Relaxed structures from a DFT study of Cu substituting for W at the coincidence interface of tetragonal WSi2(110) with Ti-terminated TiN(111)

They can include metastable forms and reference structures, such as a clean host or a free molecule. Learned potentials proposed many of the starting structures, and made any amorphous part.

A periodic cell (CuSi54W26), relaxed in r2SCAN:
81
Lattice="9.6348 0 0 0 9.6348 0 4.8174 4.8174 11.7056" pbc="T T T"
W 3.225 0.001 0.005
W 6.395 0.001 0.004
W 3.21 3.219 0.004
W 6.41 3.219 0.004
W 9.627 3.234 0.004
W 3.21 6.419 0.004
W 6.411 6.42 0.004
W 9.627 6.405 0.005
Cu 9.624 9.632 0.001
Si 1.61 1.618 1.276
Si 4.81 1.623 1.303
Si 8.011 1.619 1.278
Si 1.614 4.819 1.303
Si 4.81 4.819 1.29
Si 8.006 4.819 1.303
Si 1.61 8.019 1.278
Si 4.81 8.016 1.303
Si 8.009 8.017 1.279
Si 3.202 3.21 2.619
Si 6.418 3.211 2.619
Si 9.627 3.218 2.61
Si 3.203 6.426 2.618
Si 6.418 6.426 2.619
Si 9.628 6.418 2.611
Si 3.21 9.636 2.61
Si 6.41 9.636 2.61
Si 9.628 9.636 2.635
W 4.811 1.609 3.912
W 8.025 1.604 3.892
W 11.23 1.604 3.892
W 4.81 4.819 3.912
W 8.02 4.819 3.913
W 11.235 4.819 3.912
W 4.811 8.028 3.912
W 8.025 8.033 3.892
W 11.231 8.033 3.892
Si 3.202 3.211 5.197
Si 6.418 3.211 5.198
Si 9.628 3.215 5.194
Si 3.202 6.427 5.198
Si 6.418 6.427 5.198
Si 9.628 6.423 5.194
Si 3.206 9.636 5.194
Si 6.414 9.636 5.194
Si 9.628 9.636 5.193
Si 4.81 4.819 6.521
Si 8.024 4.819 6.521
Si 11.231 4.819 6.52
Si 4.81 8.033 6.521
Si 8.02 8.028 6.517
Si 11.235 8.028 6.517
Si 4.81 11.24 6.52
Si 8.02 11.244 6.516
Si 11.235 11.244 6.516
W 9.628 3.211 7.802
W 6.413 6.422 7.823
W 9.627 6.427 7.802
W 12.842 6.422 7.822
W 6.418 9.637 7.802
W 9.628 9.636 7.802
W 12.837 9.637 7.802
W 6.413 12.851 7.822
W 12.842 12.851 7.823
Si 4.81 4.819 9.077
Si 8.027 4.819 9.105
Si 11.227 4.819 9.104
Si 4.81 8.037 9.104
Si 8.019 8.028 9.095
Si 11.235 8.029 9.096
Si 4.81 11.236 9.104
Si 8.02 11.244 9.096
Si 11.235 11.244 9.095
Si 6.427 6.437 10.438
Si 9.628 6.44 10.412
Si 12.827 6.436 10.437
Si 6.431 9.637 10.412
Si 9.628 9.636 10.424
Si 12.824 9.637 10.412
Si 6.428 12.836 10.436
Si 9.628 12.833 10.412
Si 12.825 12.835 10.435

A periodic cell (CuN27Si48Ti36W23), relaxed in r2SCAN with the first 30 atoms held:
135
Lattice="9.0291 0 0 4.4596 7.8509 0 1.1133 0.648 23.2139" pbc="T T T"
N 1.393 0.815 18.825
N 4.409 0.815 18.827
N 7.416 0.819 18.832
N 2.883 3.438 18.827
N 5.902 3.44 18.822
N 8.902 3.415 18.766
N 4.371 6.05 18.832
N 7.362 6.061 18.766
N 10.405 6.061 18.758
Ti 8.887 5.177 19.726
Ti 10.403 2.574 19.937
Ti 7.372 7.781 19.937
Ti 4.415 2.574 20.029
Ti 7.415 2.587 19.98
Ti 5.908 5.177 19.98
Ti 11.872 5.18 19.973
Ti 10.364 7.771 19.973
Ti 13.375 7.789 20.056
Si 8.938 2.495 22.19
Si 11.162 3.832 22.215
Si 6.611 3.853 22.22
Si 6.58 6.546 22.19
Si 11.195 6.52 22.194
Si 8.841 7.819 22.215
W 6.651 1.257 22.339
W 4.374 5.169 22.339
W 8.888 5.178 22.281
W 2.152 1.257 22.361
Si 4.374 2.55 22.499
Si 13.404 7.806 22.52
Si 6.666 1.261 1.337
W 8.913 2.57 1.349
Si 6.659 3.881 1.295
Si 11.163 3.877 1.337
Si 4.385 5.18 1.337
Si 8.891 5.179 1.292
W 6.633 6.488 1.349
Si 8.881 7.798 1.338
Si 2.137 1.248 1.393
W 4.416 2.574 1.374
W 11.132 6.484 1.378
Si 13.413 7.811 1.402
W 1.029 0.603 3.64
W 5.544 0.602 3.63
Si 3.291 1.92 3.628
Si 7.8 1.923 3.62
Si 5.524 3.22 3.623
Si 10.025 3.219 3.618
W 3.258 4.53 3.63
W 7.774 4.529 3.624
Si 5.521 5.838 3.62
Si 10.02 5.836 3.631
Si 7.747 7.133 3.618
Si 12.257 7.138 3.634
Si 2.147 1.254 5.883
Si 6.658 1.255 5.901
W 4.402 2.567 5.89
W 8.916 2.563 5.902
Si 6.659 3.88 5.877
Si 11.171 3.877 5.904
Si 4.376 5.176 5.901
Si 8.879 5.172 5.902
W 6.629 6.492 5.902
W 11.143 6.489 5.899
Si 8.885 7.804 5.904
Si 13.407 7.807 5.907
Si 3.28 1.913 8.126
Si 5.525 3.22 8.135
Si 10.033 5.843 8.148
Si 12.246 7.131 8.136
W 1.062 0.622 8.176
W 5.536 0.609 8.173
Si 7.781 1.918 8.202
Si 10.045 3.216 8.205
W 3.26 4.518 8.173
W 7.742 4.51 8.173
Si 5.507 5.824 8.202
Si 7.754 7.152 8.204
Cu 4.403 2.567 10.06
Si 13.365 7.782 10.226
Si 8.91 5.19 10.254
W 8.91 2.576 10.412
W 6.637 6.48 10.411
W 11.135 6.485 10.389
Si 2.066 1.206 10.649
Si 6.711 1.198 10.617
Si 6.622 3.859 10.607
Si 11.201 3.886 10.594
Si 4.353 5.248 10.617
Si 8.908 7.825 10.594
Ti 4.401 2.568 12.68
Ti 8.873 5.169 12.723
Ti 13.403 7.806 12.698
Ti 7.4 2.561 12.8
Ti 10.421 2.555 12.802
Ti 5.877 5.177 12.8
Ti 11.921 5.182 12.815
Ti 7.365 7.806 12.803
Ti 10.388 7.814 12.815
N 2.924 1.707 13.933
N 5.888 1.706 13.934
N 8.918 1.688 13.938
N 4.387 4.285 13.934
N 7.386 4.304 13.925
N 10.413 4.308 13.913
N 5.868 6.927 13.938
N 8.884 6.933 13.913
N 11.903 6.933 13.937
Ti 1.398 0.819 15.12
Ti 4.406 0.831 15.131
Ti 7.428 0.815 15.129
Ti 2.894 3.428 15.132
Ti 5.888 3.431 15.13
Ti 8.907 3.451 15.099
Ti 7.396 6.048 15.099
Ti 10.385 6.05 15.104
Ti 4.373 6.064 15.129
N 8.893 5.181 16.336
N 4.4 2.566 16.389
N 7.404 2.552 16.365
N 10.419 2.551 16.364
N 5.871 5.184 16.366
N 11.916 5.186 16.365
N 7.361 7.806 16.365
N 10.391 7.807 16.365
N 13.389 7.798 16.369
Ti 2.909 1.698 17.641
Ti 8.921 1.695 17.608
Ti 7.373 4.296 17.57
Ti 10.422 4.302 17.571
Ti 5.875 6.926 17.608
Ti 8.884 6.945 17.572
Ti 11.884 6.921 17.617
Ti 5.9 1.692 17.655
Ti 4.382 4.302 17.654

A periodic cell (CuN27Si48Ti36W23), relaxed in r2SCAN with the first 30 atoms held:
135
Lattice="9.0291 0 0 4.4596 7.8509 0 1.1133 0.648 23.2139" pbc="T T T"
N 1.393 0.815 18.825
N 4.409 0.815 18.827
N 7.416 0.819 18.832
N 2.883 3.438 18.827
N 5.902 3.44 18.822
N 8.902 3.415 18.766
N 4.371 6.05 18.832
N 7.362 6.061 18.766
N 10.405 6.061 18.758
Ti 8.887 5.177 19.726
Ti 10.403 2.574 19.937
Ti 7.372 7.781 19.937
Ti 4.415 2.574 20.029
Ti 7.415 2.587 19.98
Ti 5.908 5.177 19.98
Ti 11.872 5.18 19.973
Ti 10.364 7.771 19.973
Ti 13.375 7.789 20.056
Si 8.938 2.495 22.19
Si 11.162 3.832 22.215
Si 6.611 3.853 22.22
Si 6.58 6.546 22.19
Si 11.195 6.52 22.194
Si 8.841 7.819 22.215
W 6.651 1.257 22.339
W 4.374 5.169 22.339
W 8.888 5.178 22.281
W 2.152 1.257 22.361
Si 4.374 2.55 22.499
Si 13.404 7.806 22.52
Si 6.664 1.264 1.337
W 8.912 2.573 1.349
Si 6.657 3.883 1.295
Si 11.162 3.88 1.338
Si 4.383 5.182 1.335
Si 8.888 5.181 1.292
W 6.631 6.491 1.348
Si 8.88 7.802 1.335
Si 2.136 1.252 1.395
W 4.414 2.578 1.376
W 11.131 6.487 1.378
Si 13.412 7.816 1.401
W 1.026 0.612 3.64
W 5.54 0.608 3.634
Si 3.29 1.928 3.637
Si 7.796 1.93 3.621
Si 5.517 3.223 3.633
Si 10.022 3.224 3.619
W 3.254 4.536 3.634
W 7.769 4.532 3.624
Si 5.518 5.843 3.612
Si 10.017 5.842 3.625
Si 7.743 7.14 3.611
Si 12.253 7.144 3.627
Si 2.15 1.267 5.893
Si 6.642 1.263 5.903
W 4.397 2.575 5.911
W 8.91 2.572 5.919
Si 6.646 3.884 5.887
Si 11.177 3.886 5.907
Si 4.369 5.178 5.903
Si 8.879 5.182 5.88
W 6.624 6.501 5.895
W 11.137 6.498 5.892
Si 8.882 7.82 5.904
Si 13.395 7.813 5.886
W 1.029 0.622 8.147
Si 10.032 5.847 8.132
Si 7.734 7.143 8.148
Si 12.237 7.153 8.123
W 5.498 0.603 8.213
Si 3.266 1.924 8.233
Si 7.771 1.921 8.188
Si 5.519 3.229 8.229
Si 10.044 3.233 8.191
W 7.756 4.533 8.153
W 3.288 4.551 8.213
Si 5.512 5.862 8.15
Si 8.935 5.164 10.248
Si 13.328 7.839 10.219
Cu 6.648 6.473 10.311
W 4.393 2.581 10.438
W 8.906 2.581 10.387
W 11.127 6.498 10.362
Si 2.063 1.208 10.535
Si 6.683 3.907 10.512
Si 11.152 3.911 10.546
Si 6.693 1.219 10.567
Si 4.319 5.248 10.58
Si 8.929 7.809 10.558
Ti 5.87 5.13 12.72
Ti 8.91 5.146 12.72
Ti 7.41 7.843 12.719
Ti 13.373 7.825 12.683
Ti 7.381 2.579 12.756
Ti 10.441 2.557 12.764
Ti 11.911 5.162 12.808
Ti 10.38 7.817 12.804
Ti 4.407 2.563 13.008
N 5.865 6.929 13.841
N 8.918 1.696 13.906
N 7.394 4.307 13.911
N 10.405 4.298 13.922
N 8.885 6.916 13.902
N 11.895 6.921 13.914
N 2.888 1.665 13.958
N 5.93 1.682 13.969
N 4.397 4.33 13.958
Ti 1.416 0.805 15.106
Ti 7.422 0.814 15.129
Ti 8.906 3.435 15.084
Ti 4.384 6.045 15.117
Ti 10.386 6.049 15.096
Ti 7.376 6.058 15.051
Ti 4.405 0.791 15.159
Ti 2.875 3.434 15.163
Ti 5.915 3.447 15.16
N 8.889 5.179 16.328
N 7.416 2.548 16.368
N 10.41 2.543 16.362
N 4.402 2.563 16.407
N 5.879 5.195 16.358
N 11.915 5.193 16.363
N 7.353 7.792 16.359
N 10.399 7.797 16.369
N 13.393 7.794 16.365
Ti 2.905 1.694 17.645
Ti 8.921 1.694 17.605
Ti 7.374 4.3 17.569
Ti 10.424 4.3 17.576
Ti 5.875 6.925 17.601
Ti 8.882 6.942 17.567
Ti 11.886 6.92 17.614
Ti 5.903 1.691 17.661
Ti 4.381 4.304 17.658

A periodic cell (CuN27Si48Ti36W23), relaxed in r2SCAN with the first 30 atoms held:
135
Lattice="9.0291 0 0 4.4596 7.8509 0 1.1133 0.648 23.2139" pbc="T T T"
N 1.393 0.815 18.825
N 4.409 0.815 18.827
N 7.416 0.819 18.832
N 2.883 3.438 18.827
N 5.902 3.44 18.822
N 8.902 3.415 18.766
N 4.371 6.05 18.832
N 7.362 6.061 18.766
N 10.405 6.061 18.758
Ti 8.887 5.177 19.726
Ti 10.403 2.574 19.937
Ti 7.372 7.781 19.937
Ti 4.415 2.574 20.029
Ti 7.415 2.587 19.98
Ti 5.908 5.177 19.98
Ti 11.872 5.18 19.973
Ti 10.364 7.771 19.973
Ti 13.375 7.789 20.056
Si 8.938 2.495 22.19
Si 11.162 3.832 22.215
Si 6.611 3.853 22.22
Si 6.58 6.546 22.19
Si 11.195 6.52 22.194
Si 8.841 7.819 22.215
W 6.651 1.257 22.339
W 4.374 5.169 22.339
W 8.888 5.178 22.281
W 2.152 1.257 22.361
Si 4.374 2.55 22.499
Si 13.404 7.806 22.52
Si 6.672 1.265 1.335
W 8.919 2.573 1.347
Si 6.664 3.883 1.296
Si 11.169 3.88 1.337
Si 4.391 5.183 1.335
Si 8.895 5.182 1.29
W 6.639 6.491 1.347
Si 8.886 7.801 1.337
Si 2.144 1.252 1.395
W 4.421 2.578 1.374
W 11.137 6.487 1.378
Si 13.42 7.815 1.4
W 1.041 0.61 3.639
W 5.554 0.609 3.629
Si 3.304 1.927 3.638
Si 7.81 1.93 3.617
Si 5.532 3.224 3.634
Si 10.036 3.224 3.614
W 3.269 4.534 3.629
W 7.782 4.534 3.623
Si 5.532 5.843 3.617
Si 10.031 5.843 3.625
Si 7.757 7.14 3.614
Si 12.267 7.144 3.626
Si 2.167 1.265 5.895
Si 6.67 1.266 5.898
W 4.418 2.575 5.916
W 8.931 2.573 5.896
Si 6.671 3.886 5.892
Si 11.19 3.884 5.9
Si 4.392 5.181 5.898
Si 8.895 5.181 5.883
W 6.645 6.5 5.896
W 11.159 6.498 5.889
Si 8.901 7.817 5.899
Si 13.421 7.815 5.89
Si 10.05 5.853 8.119
Si 12.272 7.147 8.108
W 1.049 0.614 8.152
W 5.564 0.614 8.18
Si 3.298 1.923 8.225
Si 7.807 1.924 8.182
Si 5.543 3.23 8.224
Si 10.062 3.232 8.181
W 3.279 4.54 8.18
W 7.792 4.539 8.159
Si 5.526 5.843 8.181
Si 7.777 7.158 8.181
Cu 11.153 6.495 10.248
Si 13.428 7.819 10.229
Si 8.918 5.194 10.259
W 4.425 2.578 10.435
W 8.934 2.584 10.379
W 6.655 6.497 10.379
Si 2.132 1.244 10.544
Si 6.695 3.901 10.526
Si 11.201 3.917 10.543
Si 8.934 7.809 10.541
Si 6.704 1.192 10.559
Si 4.344 5.245 10.558
Ti 7.375 2.564 12.749
Ti 8.831 5.146 12.727
Ti 5.867 5.155 12.749
Ti 13.427 7.822 12.686
Ti 10.439 2.568 12.759
Ti 11.913 5.131 12.783
Ti 7.386 7.816 12.759
Ti 10.339 7.835 12.783
Ti 4.387 2.56 13.01
N 11.904 6.934 13.844
N 8.914 1.693 13.903
N 7.379 4.301 13.924
N 10.383 4.302 13.906
N 5.87 6.923 13.903
N 8.864 6.912 13.906
N 2.871 1.676 13.975
N 5.919 1.675 13.958
N 4.375 4.33 13.957
Ti 1.395 0.817 15.123
Ti 7.4 0.805 15.119
Ti 8.906 3.433 15.084
Ti 4.35 6.045 15.119
Ti 7.379 6.057 15.084
Ti 10.391 6.053 15.066
Ti 4.402 0.794 15.159
Ti 2.86 3.444 15.159
Ti 5.9 3.44 15.165
N 8.885 5.177 16.326
N 7.408 2.545 16.363
N 10.403 2.547 16.368
N 4.395 2.563 16.408
N 5.867 5.192 16.364
N 11.905 5.195 16.363
N 7.348 7.795 16.368
N 10.392 7.793 16.363
N 13.382 7.794 16.364
Ti 2.904 1.695 17.648
Ti 8.915 1.692 17.605
Ti 7.371 4.295 17.573
Ti 10.42 4.305 17.567
Ti 5.869 6.923 17.605
Ti 8.885 6.942 17.568
Ti 11.883 6.921 17.609
Ti 5.902 1.69 17.659
Ti 4.381 4.305 17.659

A periodic cell (CuN27Si48Ti36W23), relaxed in r2SCAN with the first 30 atoms held:
135
Lattice="9.0291 0 0 4.4596 7.8509 0 1.1133 0.648 23.2139" pbc="T T T"
N 1.393 0.815 18.825
N 4.409 0.815 18.827
N 7.416 0.819 18.832
N 2.883 3.438 18.827
N 5.902 3.44 18.822
N 8.902 3.415 18.766
N 4.371 6.05 18.832
N 7.362 6.061 18.766
N 10.405 6.061 18.758
Ti 8.887 5.177 19.726
Ti 10.403 2.574 19.937
Ti 7.372 7.781 19.937
Ti 4.415 2.574 20.029
Ti 7.415 2.587 19.98
Ti 5.908 5.177 19.98
Ti 11.872 5.18 19.973
Ti 10.364 7.771 19.973
Ti 13.375 7.789 20.056
Si 8.938 2.495 22.19
Si 11.162 3.832 22.215
Si 6.611 3.853 22.22
Si 6.58 6.546 22.19
Si 11.195 6.52 22.194
Si 8.841 7.819 22.215
W 6.651 1.257 22.339
W 4.374 5.169 22.339
W 8.888 5.178 22.281
W 2.152 1.257 22.361
Si 4.374 2.55 22.499
Si 13.404 7.806 22.52
Si 6.662 1.261 1.332
W 8.909 2.571 1.341
Si 6.656 3.879 1.294
Si 11.16 3.876 1.333
Si 4.382 5.178 1.332
Si 8.887 5.177 1.29
W 6.631 6.484 1.342
Si 8.877 7.797 1.332
Si 2.135 1.247 1.387
W 4.413 2.574 1.374
W 11.128 6.483 1.375
Si 13.412 7.811 1.394
W 1.024 0.602 3.619
W 5.536 0.6 3.623
Si 3.289 1.92 3.628
Si 7.789 1.921 3.608
Si 5.514 3.215 3.633
Si 10.022 3.218 3.607
W 3.251 4.526 3.623
W 7.765 4.525 3.632
Si 5.512 5.833 3.608
Si 10.014 5.834 3.624
Si 7.743 7.133 3.607
Si 12.249 7.135 3.617
Si 13.396 7.802 5.839
Si 2.144 1.253 5.856
Si 6.65 1.255 5.894
W 4.384 2.558 5.904
W 8.906 2.557 5.889
Si 6.64 3.87 5.892
Si 11.162 3.867 5.899
Si 4.371 5.171 5.894
Si 8.876 5.172 5.888
W 6.618 6.489 5.889
W 11.144 6.492 5.882
Si 8.87 7.805 5.899
Cu 1.033 0.619 7.912
Si 10.022 5.841 8.127
Si 12.204 7.11 8.116
W 5.541 0.606 8.169
Si 3.285 1.919 8.216
Si 7.784 1.93 8.181
Si 5.506 3.211 8.228
Si 10.022 3.197 8.188
W 3.258 4.529 8.169
W 7.752 4.516 8.15
Si 5.518 5.825 8.181
Si 7.722 7.145 8.187
Si 13.463 7.839 10.069
Si 8.921 5.197 10.236
W 4.366 2.545 10.44
W 8.919 2.574 10.398
W 6.639 6.49 10.399
W 11.143 6.49 10.366
Si 6.656 3.879 10.512
Si 11.146 3.898 10.54
Si 8.89 7.773 10.539
Si 2.058 1.202 10.65
Si 6.73 1.181 10.567
Si 4.346 5.275 10.567
Ti 13.407 7.811 12.634
Ti 8.881 5.176 12.702
Ti 7.384 2.565 12.76
Ti 10.448 2.569 12.798
Ti 5.873 5.163 12.759
Ti 11.919 5.179 12.801
Ti 7.39 7.824 12.797
Ti 10.384 7.814 12.801
Ti 4.407 2.573 13.001
N 8.92 1.694 13.902
N 7.392 4.307 13.917
N 10.409 4.317 13.919
N 5.874 6.928 13.903
N 8.89 6.927 13.919
N 11.905 6.935 13.903
N 2.89 1.688 13.982
N 5.93 1.686 13.969
N 4.39 4.333 13.969
Ti 1.401 0.821 15.127
Ti 7.424 0.822 15.125
Ti 8.909 3.444 15.08
Ti 4.375 6.057 15.126
Ti 7.391 6.054 15.079
Ti 10.388 6.052 15.088
Ti 4.411 0.806 15.168
Ti 2.875 3.446 15.169
Ti 5.914 3.448 15.164
N 8.892 5.181 16.331
N 4.403 2.568 16.41
N 7.416 2.55 16.367
N 10.409 2.55 16.369
N 5.876 5.196 16.367
N 11.915 5.199 16.37
N 7.354 7.799 16.369
N 10.401 7.8 16.37
N 13.39 7.799 16.369
Ti 8.921 1.695 17.607
Ti 7.374 4.297 17.571
Ti 10.424 4.304 17.573
Ti 5.875 6.927 17.607
Ti 8.886 6.945 17.574
Ti 11.886 6.923 17.615
Ti 2.906 1.696 17.651
Ti 5.904 1.692 17.662
Ti 4.383 4.305 17.662

A slab (CuN27Si48Ti36W23, net moment 5.3 μB), relaxed in r2SCAN with the first 30 atoms held:
135
Lattice="9.0291 0 0 4.4596 7.8509 0 0 0 33.88" pbc="T T F"
N 1.391 0.818 12.52
N 4.408 0.818 12.522
N 7.414 0.821 12.527
N 2.881 3.44 12.522
N 5.901 3.442 12.517
N 8.901 3.417 12.461
N 4.369 6.053 12.527
N 7.361 6.063 12.461
N 10.404 6.063 12.454
Ti 8.886 5.18 13.422
Ti 10.402 2.576 13.632
Ti 7.371 7.783 13.632
Ti 4.413 2.576 13.725
Ti 7.414 2.59 13.675
Ti 5.907 5.179 13.675
Ti 11.871 5.183 13.668
Ti 10.363 7.774 13.668
Ti 13.374 7.792 13.751
Si 8.937 2.497 15.885
Si 11.16 3.834 15.91
Si 6.61 3.855 15.916
Si 6.579 6.549 15.885
Si 11.193 6.523 15.89
Si 8.839 7.822 15.91
W 6.65 1.259 16.034
W 4.373 5.172 16.034
W 8.887 5.18 15.976
W 2.151 1.26 16.056
Si 4.372 2.553 16.194
Si 13.402 7.808 16.215
Ti 4.402 2.57 6.504
Ti 7.403 2.568 6.503
Ti 10.422 2.564 6.504
Ti 5.883 5.18 6.503
Ti 8.898 5.187 6.504
Ti 11.906 5.185 6.503
Ti 7.37 7.808 6.504
Ti 10.382 7.803 6.503
Ti 13.393 7.803 6.501
N 2.9 1.696 7.611
N 5.909 1.694 7.612
N 8.916 1.693 7.608
N 4.384 4.313 7.612
N 7.394 4.311 7.606
N 10.406 4.31 7.605
N 5.869 6.929 7.608
N 8.88 6.931 7.605
N 11.895 6.931 7.609
Ti 1.398 0.821 8.82
Ti 4.408 0.823 8.82
Ti 7.418 0.823 8.826
Ti 2.886 3.438 8.82
Ti 5.894 3.438 8.82
Ti 8.904 3.436 8.802
Ti 4.372 6.056 8.826
Ti 7.379 6.057 8.802
Ti 10.393 6.057 8.802
N 8.891 5.183 10.043
N 4.398 2.567 10.084
N 7.403 2.555 10.064
N 10.416 2.555 10.064
N 5.871 5.187 10.064
N 11.913 5.187 10.065
N 7.36 7.807 10.064
N 10.388 7.808 10.065
N 13.386 7.799 10.071
Ti 2.905 1.699 11.334
Ti 5.899 1.695 11.348
Ti 8.918 1.697 11.312
Ti 4.381 4.304 11.348
Ti 7.372 4.299 11.268
Ti 10.42 4.304 11.269
Ti 5.874 6.928 11.312
Ti 8.883 6.946 11.269
Ti 11.88 6.922 11.316
Si 5.533 0.597 18.247
Si 7.78 1.912 18.246
Si 3.245 4.528 18.247
Si 7.772 4.531 18.204
Si 5.498 5.832 18.246
Si 10.005 5.831 18.202
Si 1.035 0.61 18.312
Si 3.25 1.899 18.302
W 5.529 3.226 18.28
W 10.026 3.22 18.253
W 7.745 7.139 18.253
W 12.244 7.134 18.283
W 2.141 1.254 20.547
W 6.658 1.251 20.531
Si 4.402 2.57 20.536
Si 8.911 2.573 20.525
Si 6.639 3.872 20.531
Si 11.14 3.872 20.522
W 4.37 5.183 20.531
W 8.887 5.181 20.529
Si 6.632 6.489 20.525
Si 11.134 6.488 20.544
Si 8.862 7.785 20.522
Si 13.37 7.79 20.547
Si 1.024 0.604 22.817
Si 5.538 0.602 22.801
Si 3.258 1.904 22.805
Si 7.775 1.905 22.801
W 5.516 3.218 22.776
W 10.029 3.216 22.803
Si 3.252 4.529 22.801
Si 7.775 4.533 22.796
Si 5.49 5.831 22.801
Si 9.999 5.828 22.809
W 7.743 7.143 22.803
W 12.257 7.141 22.817
Si 4.399 2.568 25.022
Si 6.631 3.867 25.02
W 2.167 1.269 25.076
W 6.646 1.272 25.056
Si 8.914 2.564 25.098
Si 11.143 3.871 25.098
W 4.382 5.163 25.056
W 8.861 5.165 25.074
Si 6.626 6.496 25.098
Si 11.142 6.493 25.103
Si 8.862 7.789 25.098
Si 13.374 7.792 25.104
Cu 5.515 3.218 27.054
W 10.028 3.217 27.238
W 7.744 7.143 27.238
W 12.258 7.142 27.229
Si 1.055 0.622 27.427
Si 5.574 0.571 27.372
Si 3.236 1.891 27.399
Si 7.785 1.858 27.372
Si 7.793 4.543 27.399
Si 3.243 4.576 27.372
Si 9.973 5.812 27.427
Si 5.454 5.863 27.372

A slab (CuN27Si48Ti36W23, net moment 4.5 μB), relaxed in r2SCAN with the first 30 atoms held:
135
Lattice="9.0291 0 0 4.4596 7.8509 0 0 0 33.88" pbc="T T F"
N 1.391 0.818 12.52
N 4.408 0.818 12.522
N 7.414 0.821 12.527
N 2.881 3.44 12.522
N 5.901 3.442 12.517
N 8.901 3.417 12.461
N 4.369 6.053 12.527
N 7.361 6.063 12.461
N 10.404 6.063 12.454
Ti 8.886 5.18 13.422
Ti 10.402 2.576 13.632
Ti 7.371 7.783 13.632
Ti 4.413 2.576 13.725
Ti 7.414 2.59 13.675
Ti 5.907 5.179 13.675
Ti 11.871 5.183 13.668
Ti 10.363 7.774 13.668
Ti 13.374 7.792 13.751
Si 8.937 2.497 15.885
Si 11.16 3.834 15.91
Si 6.61 3.855 15.916
Si 6.579 6.549 15.885
Si 11.193 6.523 15.89
Si 8.839 7.822 15.91
W 6.65 1.259 16.034
W 4.373 5.172 16.034
W 8.887 5.18 15.976
W 2.151 1.26 16.056
Si 4.372 2.553 16.194
Si 13.402 7.808 16.215
Cu 4.425 0.839 4.646
Ti 4.4 2.568 6.518
Ti 7.393 2.559 6.49
Ti 10.435 2.559 6.492
Ti 5.888 5.178 6.5
Ti 8.896 5.199 6.493
Ti 11.903 5.178 6.499
Ti 7.374 7.805 6.516
Ti 10.382 7.804 6.517
Ti 13.391 7.808 6.498
N 2.899 1.694 7.616
N 5.91 1.694 7.617
N 8.918 1.698 7.599
N 4.385 4.325 7.614
N 7.4 4.307 7.597
N 10.401 4.307 7.597
N 5.858 6.922 7.609
N 8.882 6.929 7.61
N 11.906 6.923 7.611
Ti 1.396 0.821 8.822
Ti 4.408 0.822 8.828
Ti 7.42 0.822 8.828
Ti 2.885 3.44 8.822
Ti 5.895 3.44 8.822
Ti 8.904 3.435 8.793
Ti 4.373 6.055 8.821
Ti 7.378 6.055 8.803
Ti 10.394 6.055 8.803
N 8.891 5.181 10.04
N 4.398 2.569 10.086
N 7.405 2.555 10.061
N 10.415 2.555 10.061
N 5.872 5.186 10.065
N 11.912 5.187 10.066
N 7.359 7.806 10.065
N 10.39 7.806 10.066
N 13.387 7.799 10.072
Ti 2.906 1.699 11.334
Ti 5.899 1.695 11.348
Ti 8.918 1.698 11.309
Ti 4.38 4.303 11.348
Ti 7.374 4.298 11.266
Ti 10.419 4.303 11.267
Ti 5.873 6.928 11.311
Ti 8.883 6.947 11.27
Ti 11.88 6.922 11.315
Si 5.533 0.597 18.247
Si 7.779 1.912 18.246
Si 3.245 4.527 18.247
Si 7.77 4.53 18.205
Si 5.498 5.831 18.246
Si 10.004 5.83 18.205
W 7.745 7.139 18.25
Si 1.036 0.61 18.314
Si 3.251 1.9 18.303
W 5.529 3.226 18.279
W 10.026 3.22 18.25
W 12.243 7.134 18.28
W 6.659 1.248 20.526
W 2.143 1.255 20.547
Si 4.403 2.571 20.547
Si 8.909 2.574 20.523
Si 6.636 3.87 20.542
Si 11.14 3.87 20.52
W 4.367 5.186 20.526
W 8.885 5.179 20.528
Si 6.632 6.487 20.523
Si 11.133 6.487 20.543
Si 8.861 7.787 20.52
Si 13.371 7.79 20.546
Si 1.026 0.605 22.807
Si 5.533 0.609 22.796
Si 3.273 1.913 22.833
Si 7.771 1.912 22.797
W 5.515 3.218 22.777
W 10.028 3.216 22.794
Si 3.256 4.522 22.796
Si 7.759 4.524 22.823
Si 5.494 5.824 22.797
Si 9.996 5.826 22.799
W 7.743 7.143 22.794
W 12.256 7.141 22.816
W 6.65 1.264 25.046
W 4.377 5.169 25.046
W 2.162 1.266 25.066
Si 8.912 2.566 25.072
Si 11.143 3.868 25.073
W 8.864 5.167 25.064
Si 6.626 6.494 25.072
Si 11.136 6.489 25.095
Si 8.86 7.79 25.073
Si 13.378 7.794 25.096
Si 4.436 2.59 25.158
Si 6.593 3.845 25.156
W 10.028 3.217 27.213
W 7.743 7.142 27.213
W 12.257 7.142 27.219
Si 5.574 0.577 27.305
Si 7.778 1.86 27.305
Si 3.248 4.574 27.305
Si 5.452 5.856 27.305
Si 1.063 0.626 27.401
Si 3.232 1.889 27.362
Si 7.795 4.545 27.361
Si 9.963 5.807 27.4
